Relaxed structures from a DFT study of Cl substituting for Al at the Σ5 (310)[001] symmetric tilt grain boundary in CsCl-type NiAl

They can include metastable forms and reference structures, such as a clean host or a free molecule. Learned potentials proposed many of the starting structures, and made any amorphous part.

A periodic cell (Al83ClNi84), relaxed in r2SCAN with the first 24 atoms held:
168
Lattice="8.5913 0 0 0 9.056 0 0 0 26.1439" pbc="T T T"
Ni 0 1.01 0
Ni 2.864 1.01 0
Ni 5.728 1.01 0
Al 1.432 5.395 0
Al 4.296 5.395 0
Al 7.159 5.395 0
Ni 0 7.196 1.179
Ni 2.864 7.196 1.179
Ni 5.728 7.196 1.179
Al 1.432 2.71 1.275
Al 4.296 2.71 1.275
Al 7.159 2.71 1.275
Al 1.432 0.002 1.853
Al 4.296 0.002 1.853
Al 7.159 0.002 1.853
Al 1.432 0.002 24.291
Al 4.296 0.002 24.291
Al 7.159 0.002 24.291
Al 1.432 2.71 24.869
Al 4.296 2.71 24.869
Al 7.159 2.71 24.869
Ni 0 7.196 24.965
Ni 2.864 7.196 24.965
Ni 5.728 7.196 24.965
Ni 0 4.571 2.007
Ni 2.864 4.571 2.007
Ni 5.728 4.571 2.01
Al 1.433 6.34 2.913
Al 4.296 6.34 2.913
Al 7.16 6.341 2.914
Ni 0 1.768 2.96
Ni 2.864 1.769 2.959
Ni 5.728 1.774 2.969
Ni 0.001 8.177 3.732
Ni 2.865 8.177 3.732
Ni 5.729 8.178 3.731
Al 1.433 3.623 3.849
Al 4.295 3.623 3.851
Al 7.161 3.624 3.851
Al 1.433 0.897 4.726
Al 4.295 0.896 4.731
Al 7.161 0.895 4.731
Ni 0.003 5.439 4.726
Ni 2.864 5.439 4.726
Ni 5.729 5.443 4.73
Al 1.433 7.269 5.579
Al 4.295 7.273 5.578
Al 7.162 7.273 5.578
Ni 0.007 2.697 5.673
Ni 2.86 2.697 5.672
Ni 5.729 2.696 5.672
Ni 0.012 0.01 6.518
Ni 2.855 0.01 6.519
Ni 5.729 0.01 6.521
Al 1.434 4.523 6.545
Al 4.291 4.523 6.536
Al 7.167 4.524 6.535
Ni 0.003 6.365 7.374
Ni 2.863 6.365 7.375
Ni 5.729 6.368 7.374
Al 1.434 1.801 7.487
Al 4.285 1.792 7.475
Al 7.173 1.792 7.475
Ni 5.73 3.598 8.32
Al 1.434 8.166 8.325
Al 4.282 8.177 8.301
Al 7.177 8.177 8.301
Ni 0.005 3.619 8.382
Ni 2.862 3.62 8.383
Al 1.434 5.46 9.215
Al 4.325 5.454 9.19
Al 7.134 5.455 9.189
Ni 0.027 0.882 9.341
Ni 2.84 0.883 9.34
Ni 5.73 0.868 9.312
Ni 5.73 7.33 10.041
Ni 2.89 7.303 10.054
Ni 8.57 7.302 10.054
Al 1.434 2.721 10.193
Al 4.329 2.667 10.15
Al 7.131 2.667 10.151
Ni 3.13 4.471 11.006
Ni 8.333 4.474 11.002
Ni 5.731 4.481 11.095
Al 4.289 9.049 11.19
Al 7.172 9.049 11.19
Al 1.435 8.95 11.283
Al 4.341 6.423 11.784
Al 7.119 6.422 11.784
Ni 0.001 1.843 11.91
Ni 2.868 1.843 11.909
Ni 5.73 1.812 11.925
Cl 1.435 5.353 12.108
Al 4.325 3.634 13.109
Al 7.138 3.634 13.109
Ni 5.731 8.109 13.097
Ni 8.458 8.172 13.15
Ni 3.003 8.175 13.15
Al 1.436 3.362 13.276
Al 1.437 6.408 14.225
Ni 2.96 1.805 14.293
Ni 5.732 1.844 14.293
Ni 8.502 1.806 14.293
Al 4.303 6.327 14.331
Al 7.16 6.327 14.331
Al 1.435 0.005 14.918
Al 4.336 9.021 15.015
Al 7.127 9.021 15.015
Ni 0.008 4.482 15.113
Ni 2.864 4.482 15.112
Ni 5.731 4.475 15.112
Al 1.436 2.689 16.004
Al 4.308 2.714 16.035
Al 7.154 2.714 16.036
Ni 0.022 7.264 16.01
Ni 2.85 7.264 16.011
Ni 5.731 7.231 16.065
Ni 0.005 0.868 16.828
Ni 2.866 0.869 16.829
Ni 5.731 0.873 16.862
Al 1.435 5.427 16.911
Al 4.291 5.424 16.939
Al 7.171 5.424 16.939
Ni 0.011 3.616 17.815
Ni 2.859 3.615 17.815
Ni 5.73 3.614 17.835
Al 1.435 8.149 17.804
Al 4.291 8.143 17.816
Al 7.17 8.143 17.816
Al 1.434 1.779 18.676
Al 4.293 1.781 18.685
Al 7.168 1.781 18.685
Ni 0.012 6.348 18.755
Ni 2.857 6.348 18.756
Ni 5.73 6.343 18.755
Al 1.434 4.524 19.622
Al 4.292 4.526 19.624
Al 7.167 4.525 19.624
Ni 0.006 9.041 19.611
Ni 2.861 9.041 19.611
Ni 5.729 9.045 19.608
Ni 0.005 2.695 20.476
Ni 2.863 2.695 20.476
Ni 5.729 2.697 20.48
Al 1.433 7.26 20.561
Al 4.297 7.26 20.557
Al 7.162 7.26 20.557
Al 1.433 0.885 21.41
Al 4.296 0.885 21.407
Al 7.161 0.885 21.407
Ni 0.004 5.439 21.432
Ni 2.863 5.439 21.432
Ni 5.729 5.44 21.423
Al 1.433 3.619 22.3
Al 4.296 3.62 22.299
Al 7.161 3.62 22.299
Ni 0.001 8.17 22.409
Ni 2.864 8.17 22.409
Ni 5.729 8.172 22.408
Ni 0 1.765 23.177
Ni 2.865 1.765 23.177
Ni 5.728 1.767 23.174
Al 1.432 6.34 23.237
Al 4.297 6.341 23.234
Al 7.159 6.34 23.234
Ni -0.001 4.571 24.14
Ni 2.865 4.571 24.14
Ni 5.728 4.571 24.14

A periodic cell (Al83ClNi84), relaxed in r2SCAN with the first 24 atoms held:
168
Lattice="8.5913 0 0 0 9.056 0 0 0 26.1439" pbc="T T T"
Ni 0 1.01 0
Ni 2.864 1.01 0
Ni 5.728 1.01 0
Al 1.432 5.395 0
Al 4.296 5.395 0
Al 7.159 5.395 0
Ni 0 7.196 1.179
Ni 2.864 7.196 1.179
Ni 5.728 7.196 1.179
Al 1.432 2.71 1.275
Al 4.296 2.71 1.275
Al 7.159 2.71 1.275
Al 1.432 0.002 1.853
Al 4.296 0.002 1.853
Al 7.159 0.002 1.853
Al 1.432 0.002 24.291
Al 4.296 0.002 24.291
Al 7.159 0.002 24.291
Al 1.432 2.71 24.869
Al 4.296 2.71 24.869
Al 7.159 2.71 24.869
Ni 0 7.196 24.965
Ni 2.864 7.196 24.965
Ni 5.728 7.196 24.965
Ni 0.001 4.572 2.003
Ni 2.865 4.573 2.004
Ni 5.728 4.572 2.004
Al 1.433 6.345 2.907
Al 4.296 6.344 2.908
Al 7.16 6.344 2.908
Ni -0.001 1.77 2.966
Ni 2.864 1.77 2.966
Ni 5.728 1.77 2.967
Ni 0 8.178 3.734
Ni 2.866 8.178 3.734
Ni 5.729 8.178 3.732
Al 1.433 3.626 3.843
Al 4.296 3.625 3.845
Al 7.161 3.625 3.845
Al 1.433 0.895 4.731
Al 4.296 0.895 4.734
Al 7.161 0.895 4.735
Ni 2.863 5.449 4.713
Ni 5.729 5.449 4.713
Ni 0.003 5.45 4.713
Al 1.433 7.274 5.581
Al 4.298 7.273 5.579
Al 7.16 7.274 5.58
Ni 0.007 2.7 5.67
Ni 2.86 2.701 5.668
Ni 5.729 2.703 5.667
Ni 0.011 0.001 6.53
Ni 2.857 0 6.529
Ni 5.729 0.004 6.532
Al 1.433 4.538 6.517
Al 4.293 4.54 6.511
Al 7.166 4.539 6.511
Ni 0.009 6.37 7.377
Ni 2.859 6.37 7.377
Ni 5.73 6.363 7.379
Al 1.434 1.784 7.481
Al 4.292 1.791 7.464
Al 7.167 1.791 7.464
Ni 0.005 3.628 8.311
Ni 2.863 3.627 8.311
Ni 5.73 3.636 8.299
Al 4.292 8.168 8.316
Al 7.169 8.168 8.316
Al 1.435 8.182 8.373
Al 1.435 5.449 9.202
Al 4.296 5.439 9.196
Al 7.165 5.439 9.196
Ni 2.891 0.895 9.318
Ni 5.73 0.876 9.297
Ni 8.569 0.893 9.318
Al 1.435 2.723 10.117
Al 4.327 2.744 10.095
Al 7.135 2.744 10.096
Ni 2.903 7.253 10.084
Ni 5.731 7.272 10.064
Ni 8.559 7.254 10.082
Ni 0.009 4.514 11.032
Ni 2.861 4.515 11.031
Ni 5.731 4.502 11.053
Al 4.304 9.04 11.183
Al 7.157 9.038 11.184
Ni 2.985 2.018 11.846
Ni 8.476 2.009 11.846
Al 4.322 6.343 11.794
Al 7.141 6.343 11.794
Al 1.434 6.402 11.774
Ni 5.73 1.857 11.862
Cl 1.443 0.534 12.578
Al 1.435 3.731 13.072
Al 4.321 3.657 13.078
Al 7.144 3.655 13.077
Ni 5.731 8.093 13.075
Ni 3.03 7.837 13.179
Ni 8.432 7.841 13.181
Ni 5.731 1.812 14.245
Ni 2.929 1.879 14.301
Ni 8.531 1.878 14.302
Al 1.436 6.3 14.353
Al 4.345 6.28 14.373
Al 7.118 6.28 14.373
Al 4.327 9.012 14.983
Al 7.134 9.012 14.984
Ni 5.731 4.432 15.1
Ni 0.005 4.454 15.105
Ni 2.867 4.453 15.106
Al 1.434 9.003 15.103
Al 1.435 2.682 16.004
Al 4.319 2.687 16.02
Al 7.143 2.687 16.021
Ni 2.886 7.248 16.039
Ni 8.576 7.247 16.04
Ni 5.731 7.235 16.104
Ni 2.891 0.868 16.839
Ni 8.57 0.868 16.839
Ni 5.73 0.85 16.856
Al 1.435 5.41 16.937
Al 4.296 5.397 16.953
Al 7.164 5.397 16.953
Ni 0.008 3.585 17.814
Ni 2.862 3.584 17.813
Ni 5.73 3.591 17.831
Al 1.435 8.134 17.828
Al 4.29 8.135 17.839
Al 7.17 8.135 17.84
Al 1.434 1.759 18.68
Al 4.297 1.766 18.694
Al 7.162 1.766 18.694
Ni 0.007 6.33 18.765
Ni 2.861 6.33 18.766
Ni 5.729 6.331 18.772
Al 1.434 4.506 19.623
Al 4.293 4.507 19.627
Al 7.165 4.507 19.627
Ni 0.006 9.031 19.637
Ni 2.861 9.03 19.637
Ni 5.729 9.031 19.629
Ni 0.006 2.68 20.483
Ni 2.861 2.68 20.482
Ni 5.729 2.684 20.484
Al 1.433 7.245 20.567
Al 4.295 7.247 20.567
Al 7.163 7.247 20.567
Al 1.433 0.878 21.422
Al 4.297 0.879 21.419
Al 7.16 0.879 21.419
Ni 0.003 5.426 21.433
Ni 2.863 5.426 21.433
Ni 5.728 5.428 21.426
Al 1.433 3.613 22.303
Al 4.296 3.613 22.302
Al 7.16 3.613 22.302
Ni 0 8.164 22.413
Ni 2.865 8.164 22.412
Ni 5.728 8.164 22.412
Ni 0 1.764 23.181
Ni 2.864 1.763 23.181
Ni 5.727 1.764 23.18
Al 1.432 6.334 23.238
Al 4.296 6.334 23.237
Al 7.16 6.334 23.236
Ni 0 4.568 24.142
Ni 2.864 4.569 24.141
Ni 5.728 4.569 24.14

A periodic cell (Al83ClNi84), relaxed in r2SCAN with the first 24 atoms held:
168
Lattice="8.5913 0 0 0 9.056 0 0 0 26.1439" pbc="T T T"
Ni 0 1.01 0
Ni 2.864 1.01 0
Ni 5.728 1.01 0
Al 1.432 5.395 0
Al 4.296 5.395 0
Al 7.159 5.395 0
Ni 0 7.196 1.179
Ni 2.864 7.196 1.179
Ni 5.728 7.196 1.179
Al 1.432 2.71 1.275
Al 4.296 2.71 1.275
Al 7.159 2.71 1.275
Al 1.432 0.002 1.853
Al 4.296 0.002 1.853
Al 7.159 0.002 1.853
Al 1.432 0.002 24.291
Al 4.296 0.002 24.291
Al 7.159 0.002 24.291
Al 1.432 2.71 24.869
Al 4.296 2.71 24.869
Al 7.159 2.71 24.869
Ni 0 7.196 24.965
Ni 2.864 7.196 24.965
Ni 5.728 7.196 24.965
Ni 0 4.569 2.003
Ni 2.864 4.568 2.003
Ni 5.728 4.569 2.003
Al 1.432 6.337 2.902
Al 4.296 6.337 2.904
Al 7.16 6.338 2.904
Ni 2.865 1.766 2.964
Ni 5.727 1.765 2.964
Ni 8.59 1.766 2.965
Ni 0.002 8.169 3.727
Ni 2.864 8.169 3.727
Ni 5.729 8.17 3.73
Al 1.433 3.616 3.842
Al 4.297 3.616 3.842
Al 7.16 3.616 3.842
Al 1.433 0.885 4.725
Al 4.296 0.883 4.728
Al 7.16 0.883 4.728
Ni 0.004 5.437 4.708
Ni 2.863 5.437 4.708
Ni 5.729 5.439 4.705
Al 1.434 7.258 5.569
Al 4.294 7.26 5.571
Al 7.164 7.259 5.571
Ni 0.003 2.685 5.665
Ni 2.865 2.685 5.665
Ni 5.729 2.685 5.666
Al 1.434 4.516 6.512
Al 4.297 4.522 6.503
Al 7.162 4.522 6.503
Ni 0.011 9.037 6.513
Ni 2.857 9.037 6.513
Ni 5.729 9.038 6.518
Ni 0.01 6.349 7.368
Ni 2.858 6.349 7.368
Ni 5.73 6.355 7.358
Al 1.434 1.77 7.472
Al 4.294 1.764 7.46
Al 7.166 1.764 7.46
Ni 2.875 3.604 8.299
Ni 5.73 3.608 8.295
Ni 8.584 3.604 8.299
Al 1.435 8.15 8.327
Al 4.29 8.15 8.312
Al 7.17 8.15 8.313
Al 1.435 5.412 9.201
Al 4.312 5.436 9.168
Al 7.149 5.436 9.168
Ni 5.731 0.843 9.3
Ni 0.007 0.859 9.341
Ni 2.861 0.859 9.341
Al 1.435 2.719 10.118
Al 4.326 2.697 10.091
Al 7.135 2.697 10.091
Ni 2.873 7.259 10.088
Ni 5.731 7.271 10.084
Ni 8.589 7.259 10.089
Ni 2.964 4.515 10.937
Ni 8.498 4.515 10.938
Ni 5.731 4.479 11.023
Al 1.435 9.022 11.219
Al 4.312 9.015 11.203
Al 7.15 9.016 11.204
Al 1.436 6.292 11.778
Al 4.301 6.328 11.793
Al 7.161 6.328 11.793
Ni 3.018 1.847 11.851
Ni 8.445 1.849 11.851
Ni 5.731 1.852 11.874
Cl 1.437 2.883 13.072
Al 4.364 3.686 13.073
Al 7.101 3.686 13.073
Ni 0.013 7.996 13.072
Ni 2.859 7.997 13.072
Ni 5.731 8.008 13.072
Ni 3.016 1.849 14.298
Ni 8.446 1.848 14.298
Ni 5.732 1.853 14.274
Al 1.436 6.292 14.367
Al 4.302 6.328 14.353
Al 7.161 6.328 14.353
Al 1.436 9.022 14.926
Al 4.312 9.016 14.941
Al 7.15 9.015 14.941
Ni 5.731 4.479 15.124
Ni 2.964 4.515 15.21
Ni 8.498 4.515 15.21
Al 1.435 2.718 16.029
Al 4.326 2.697 16.056
Al 7.136 2.697 16.056
Ni 2.873 7.258 16.058
Ni 5.731 7.27 16.063
Ni 8.589 7.258 16.058
Ni 5.731 0.843 16.846
Ni 0.008 0.858 16.805
Ni 2.862 0.858 16.805
Al 1.435 5.412 16.945
Al 4.313 5.436 16.979
Al 7.148 5.436 16.979
Ni 2.876 3.604 17.847
Ni 8.585 3.605 17.848
Al 1.435 8.15 17.818
Al 4.29 8.149 17.833
Al 7.171 8.149 17.833
Ni 5.73 3.608 17.851
Al 1.434 1.77 18.673
Al 4.294 1.765 18.685
Al 7.166 1.764 18.685
Ni 0.011 6.348 18.777
Ni 2.858 6.348 18.778
Ni 5.729 6.355 18.787
Al 1.434 4.517 19.633
Al 4.297 4.522 19.642
Al 7.162 4.523 19.642
Ni 0.011 9.037 19.632
Ni 2.857 9.037 19.633
Ni 5.729 9.038 19.627
Ni 0.003 2.686 20.48
Ni 2.864 2.686 20.48
Ni 5.729 2.686 20.478
Al 1.433 7.257 20.576
Al 4.294 7.259 20.574
Al 7.164 7.26 20.574
Al 1.433 0.885 21.42
Al 4.297 0.884 21.417
Al 7.161 0.884 21.417
Ni 0.003 5.437 21.437
Ni 2.863 5.437 21.436
Ni 5.729 5.439 21.44
Al 1.433 3.616 22.302
Al 4.297 3.617 22.303
Al 7.16 3.616 22.302
Ni 0.002 8.169 22.417
Ni 2.864 8.17 22.417
Ni 5.728 8.171 22.414
Ni -0.001 1.767 23.179
Ni 2.865 1.767 23.178
Ni 5.728 1.766 23.18
Al 1.432 6.337 23.242
Al 4.296 6.338 23.24
Al 7.16 6.338 23.241
Ni 0 4.569 24.141
Ni 2.864 4.57 24.142
Ni 5.728 4.57 24.142

A periodic cell (Al83ClNi84), relaxed in r2SCAN with the first 24 atoms held:
168
Lattice="8.5913 0 0 0 9.056 0 0 0 26.1439" pbc="T T T"
Ni 0 1.01 0
Ni 2.864 1.01 0
Ni 5.728 1.01 0
Al 1.432 5.395 0
Al 4.296 5.395 0
Al 7.159 5.395 0
Ni 0 7.196 1.179
Ni 2.864 7.196 1.179
Ni 5.728 7.196 1.179
Al 1.432 2.71 1.275
Al 4.296 2.71 1.275
Al 7.159 2.71 1.275
Al 1.432 0.002 1.853
Al 4.296 0.002 1.853
Al 7.159 0.002 1.853
Al 1.432 0.002 24.291
Al 4.296 0.002 24.291
Al 7.159 0.002 24.291
Al 1.432 2.71 24.869
Al 4.296 2.71 24.869
Al 7.159 2.71 24.869
Ni 0 7.196 24.965
Ni 2.864 7.196 24.965
Ni 5.728 7.196 24.965
Ni 0.001 4.571 2
Ni 2.863 4.571 2
Ni 5.728 4.571 2.001
Al 1.432 6.34 2.903
Al 4.296 6.339 2.905
Al 7.16 6.338 2.905
Ni 2.865 1.766 2.974
Ni 5.728 1.763 2.968
Ni 8.589 1.766 2.974
Ni 0 8.166 3.736
Ni 2.865 8.165 3.736
Ni 5.729 8.165 3.736
Al 1.433 3.617 3.84
Al 4.297 3.618 3.838
Al 7.159 3.618 3.838
Al 1.433 0.879 4.732
Al 4.299 0.876 4.735
Al 7.157 0.876 4.735
Ni 0.007 5.44 4.707
Ni 2.859 5.441 4.707
Ni 5.729 5.44 4.707
Al 1.433 7.253 5.582
Al 4.295 7.254 5.585
Al 7.162 7.254 5.585
Ni 2.869 2.683 5.652
Ni 5.729 2.688 5.661
Ni 8.588 2.684 5.652
Al 1.433 4.511 6.518
Al 4.289 4.528 6.496
Al 7.168 4.527 6.496
Ni 0.011 9.03 6.527
Ni 2.855 9.03 6.527
Ni 5.73 9.03 6.537
Ni 0.014 6.339 7.389
Ni 2.852 6.339 7.39
Ni 5.729 6.332 7.386
Al 1.434 1.79 7.469
Al 4.298 1.764 7.462
Al 7.16 1.764 7.462
Ni 2.907 3.62 8.263
Ni 5.729 3.641 8.262
Ni 8.552 3.619 8.264
Al 1.434 8.14 8.339
Al 4.295 8.126 8.328
Al 7.165 8.126 8.329
Al 1.434 5.348 9.235
Al 4.282 5.41 9.213
Al 7.178 5.41 9.213
Ni 2.939 0.821 9.317
Ni 5.729 0.827 9.33
Ni 8.52 0.822 9.317
Al 4.361 2.731 10.067
Al 7.098 2.731 10.067
Ni 5.73 7.215 10.09
Ni 0.024 7.256 10.117
Ni 2.847 7.256 10.116
Cl 1.432 2.157 10.596
Ni 2.938 4.455 11.096
Ni 5.73 4.481 11.072
Ni 8.523 4.455 11.095
Al 4.34 8.966 11.22
Al 7.119 8.965 11.218
Al 1.435 8.892 11.319
Al 1.435 6.226 11.819
Al 4.293 6.309 11.813
Al 7.168 6.308 11.812
Ni 3.141 1.842 11.914
Ni 5.73 1.844 11.876
Ni 8.316 1.841 11.914
Al 4.316 3.674 13.122
Al 7.147 3.675 13.122
Ni 2.877 8.004 13.092
Ni 5.731 8.003 13.116
Ni 8.585 8.003 13.091
Al 1.437 3.695 13.183
Ni 2.881 1.88 14.279
Ni 5.732 1.855 14.262
Ni 8.582 1.88 14.279
Al 1.436 6.344 14.378
Al 4.298 6.334 14.371
Al 7.165 6.334 14.371
Al 1.435 0.008 14.919
Al 4.296 9.05 14.937
Al 7.167 9.049 14.937
Ni 2.877 4.492 15.144
Ni 5.732 4.485 15.115
Ni 8.586 4.492 15.143
Al 1.436 2.71 16.009
Al 4.306 2.711 16.011
Al 7.157 2.711 16.012
Ni 0.003 7.293 16.057
Ni 2.869 7.293 16.056
Ni 5.731 7.289 16.054
Ni 0.001 0.877 16.822
Ni 2.869 0.877 16.822
Ni 5.731 0.873 16.82
Al 1.435 5.44 16.953
Al 4.302 5.442 16.955
Al 7.159 5.441 16.955
Ni 0.001 3.613 17.818
Ni 2.869 3.613 17.818
Ni 5.731 3.613 17.818
Al 1.435 8.165 17.823
Al 4.299 8.162 17.827
Al 7.162 8.162 17.827
Al 1.435 1.786 18.674
Al 4.299 1.785 18.675
Al 7.162 1.784 18.675
Ni 0.004 6.36 18.772
Ni 2.864 6.36 18.772
Ni 5.73 6.362 18.772
Ni 2.865 -0.001 19.62
Al 1.434 4.527 19.623
Al 4.298 4.529 19.623
Al 7.161 4.529 19.623
Ni 0.003 9.055 19.62
Ni 5.729 9.054 19.622
Ni 0.001 2.698 20.473
Ni 2.866 2.698 20.473
Ni 5.729 2.696 20.473
Al 1.433 7.269 20.568
Al 4.297 7.268 20.567
Al 7.161 7.268 20.567
Al 1.433 0.893 21.413
Al 4.296 0.892 21.414
Al 7.161 0.892 21.413
Ni 0.002 5.442 21.429
Ni 2.865 5.443 21.428
Ni 5.729 5.443 21.429
Al 1.433 3.622 22.297
Al 4.297 3.622 22.298
Al 7.16 3.622 22.298
Ni 0.001 8.175 22.413
Ni 2.864 8.175 22.413
Ni 5.729 8.175 22.413
Ni 0 1.77 23.178
Ni 2.864 1.77 23.178
Ni 5.728 1.769 23.179
Al 1.432 6.341 23.236
Al 4.296 6.341 23.235
Al 7.16 6.341 23.235
Ni 0 4.571 24.138
Ni 2.864 4.571 24.138
Ni 5.728 4.571 24.138

A slab (Al83ClNi84, net moment 2.4 μB), relaxed in r2SCAN with the first 24 atoms held:
168
Lattice="8.5913 0 0 0 9.056 0 0 0 38.56" pbc="T T F"
Al 1.433 8.987 15.665
Al 4.297 8.987 15.665
Al 7.16 8.987 15.665
Al 1.433 2.622 16.239
Al 4.297 2.622 16.239
Al 7.16 2.622 16.239
Ni 0.001 7.125 16.329
Ni 2.865 7.125 16.329
Ni 5.728 7.125 16.329
Ni 0.001 0.925 17.533
Ni 2.865 0.925 17.533
Ni 5.728 0.925 17.533
Al 1.433 5.325 17.505
Al 4.297 5.325 17.505
Al 7.16 5.325 17.505
Ni 0.001 7.131 18.692
Ni 2.865 7.131 18.692
Ni 5.728 7.131 18.692
Al 1.433 2.632 18.786
Al 4.297 2.632 18.786
Al 7.16 2.632 18.786
Al 1.433 8.985 19.389
Al 4.297 8.985 19.389
Al 7.16 8.985 19.389
Cl 3.021 8.021 5.005
Al 4.309 8.892 6.535
Ni 0.027 4.535 6.647
Ni 2.821 4.531 6.629
Ni 5.744 4.543 6.646
Al 7.193 8.854 6.555
Al 1.438 2.667 7.28
Al 4.276 2.716 7.256
Al 7.181 2.692 7.25
Ni 2.838 7.114 7.34
Ni 5.767 7.163 7.442
Ni 8.55 7.132 7.454
Ni 5.71 0.879 8.144
Ni 2.904 0.887 8.235
Ni 8.59 0.859 8.181
Al 1.431 5.373 8.332
Al 4.284 5.389 8.293
Al 7.172 5.368 8.326
Al 1.44 8.107 9.079
Al 4.283 8.064 9.147
Ni 2.87 3.525 9.222
Ni 5.727 3.507 9.19
Ni 8.59 3.503 9.212
Al 7.165 8.083 9.198
Al 1.432 1.707 10.034
Al 4.302 1.711 10.043
Al 7.162 1.699 10.024
Ni 0.013 6.288 10.148
Ni 2.859 6.286 10.126
Ni 5.725 6.286 10.132
Al 1.434 4.445 10.987
Al 4.299 4.45 10.98
Al 7.16 4.444 10.982
Ni 0.015 8.963 10.975
Ni 2.865 8.959 10.958
Ni 5.718 8.963 10.992
Ni 5.731 2.604 11.847
Ni 0.002 2.609 11.852
Ni 2.866 2.616 11.858
Al 1.439 7.186 11.925
Al 4.293 7.181 11.927
Al 7.16 7.185 11.931
Al 1.437 0.806 12.771
Al 4.291 0.805 12.773
Al 7.164 0.805 12.77
Ni 0.005 5.363 12.79
Ni 2.863 5.356 12.803
Ni 5.727 5.362 12.788
Al 1.432 3.545 13.669
Al 4.3 3.545 13.666
Al 7.161 3.546 13.665
Ni 0.003 8.099 13.773
Ni 2.866 8.096 13.774
Ni 5.728 8.098 13.776
Ni 0.001 1.693 14.532
Ni 2.865 1.695 14.53
Ni 5.729 1.692 14.53
Al 1.433 6.261 14.604
Al 4.297 6.26 14.603
Al 7.161 6.262 14.6
Ni 0 4.489 15.508
Ni 2.865 4.488 15.511
Ni 5.73 4.489 15.507
Ni 0.002 4.506 19.498
Ni 2.866 4.506 19.501
Ni 5.729 4.507 19.499
Al 1.433 6.27 20.427
Al 4.297 6.27 20.427
Al 7.161 6.27 20.427
Ni 0.001 1.698 20.487
Ni 2.865 1.698 20.488
Ni 5.729 1.698 20.488
Al 1.434 3.563 21.346
Al 4.297 3.563 21.346
Al 7.161 3.563 21.345
Ni 0.002 8.09 21.275
Ni 2.866 8.091 21.276
Ni 5.729 8.09 21.275
Ni 0.002 5.371 22.235
Ni 2.866 5.371 22.235
Ni 5.73 5.371 22.235
Al 1.433 0.814 22.254
Al 4.298 0.814 22.254
Al 7.161 0.813 22.254
Ni 0.002 2.644 23.149
Ni 2.866 2.644 23.15
Ni 5.731 2.644 23.148
Al 1.434 7.18 23.131
Al 4.298 7.18 23.131
Al 7.162 7.18 23.131
Al 1.434 4.463 24.048
Al 4.298 4.463 24.048
Al 7.162 4.463 24.049
Ni 0.003 8.975 24.059
Ni 2.866 8.975 24.059
Ni 5.73 8.974 24.06
Al 1.435 1.743 24.945
Al 4.299 1.743 24.945
Al 7.162 1.743 24.945
Ni 0.003 6.264 24.962
Ni 2.867 6.264 24.961
Ni 5.731 6.264 24.962
Ni 0.003 3.556 25.851
Ni 2.867 3.555 25.851
Ni 5.731 3.556 25.851
Al 1.435 8.071 25.861
Al 4.299 8.071 25.861
Al 7.163 8.072 25.861
Ni 0.003 0.859 26.746
Ni 2.867 0.859 26.746
Ni 5.731 0.859 26.746
Al 1.435 5.347 26.796
Al 4.299 5.347 26.796
Al 7.163 5.347 26.796
Al 1.436 2.676 27.666
Al 4.3 2.677 27.666
Al 7.163 2.677 27.666
Ni 0.004 7.142 27.661
Ni 2.868 7.142 27.661
Ni 5.731 7.142 27.661
Al 1.436 8.982 28.519
Al 4.299 8.982 28.52
Al 7.163 8.982 28.52
Ni 0.004 4.466 28.676
Ni 2.868 4.466 28.675
Ni 5.731 4.466 28.676
Ni 0.004 1.723 29.398
Ni 2.868 1.723 29.398
Ni 5.731 1.723 29.398
Al 1.436 6.288 29.569
Al 4.3 6.288 29.569
Al 7.163 6.288 29.569
Ni 0.004 8.128 30.229
Ni 2.868 8.128 30.229
Ni 5.731 8.128 30.229
Al 1.436 3.506 30.442
Al 4.3 3.506 30.442
Al 7.163 3.506 30.442
Al 1.436 0.706 31.291
Al 4.3 0.706 31.291
Al 7.164 0.706 31.291
Ni 0.004 2.456 32.028
Ni 2.868 2.456 32.028
Ni 5.732 2.456 32.028
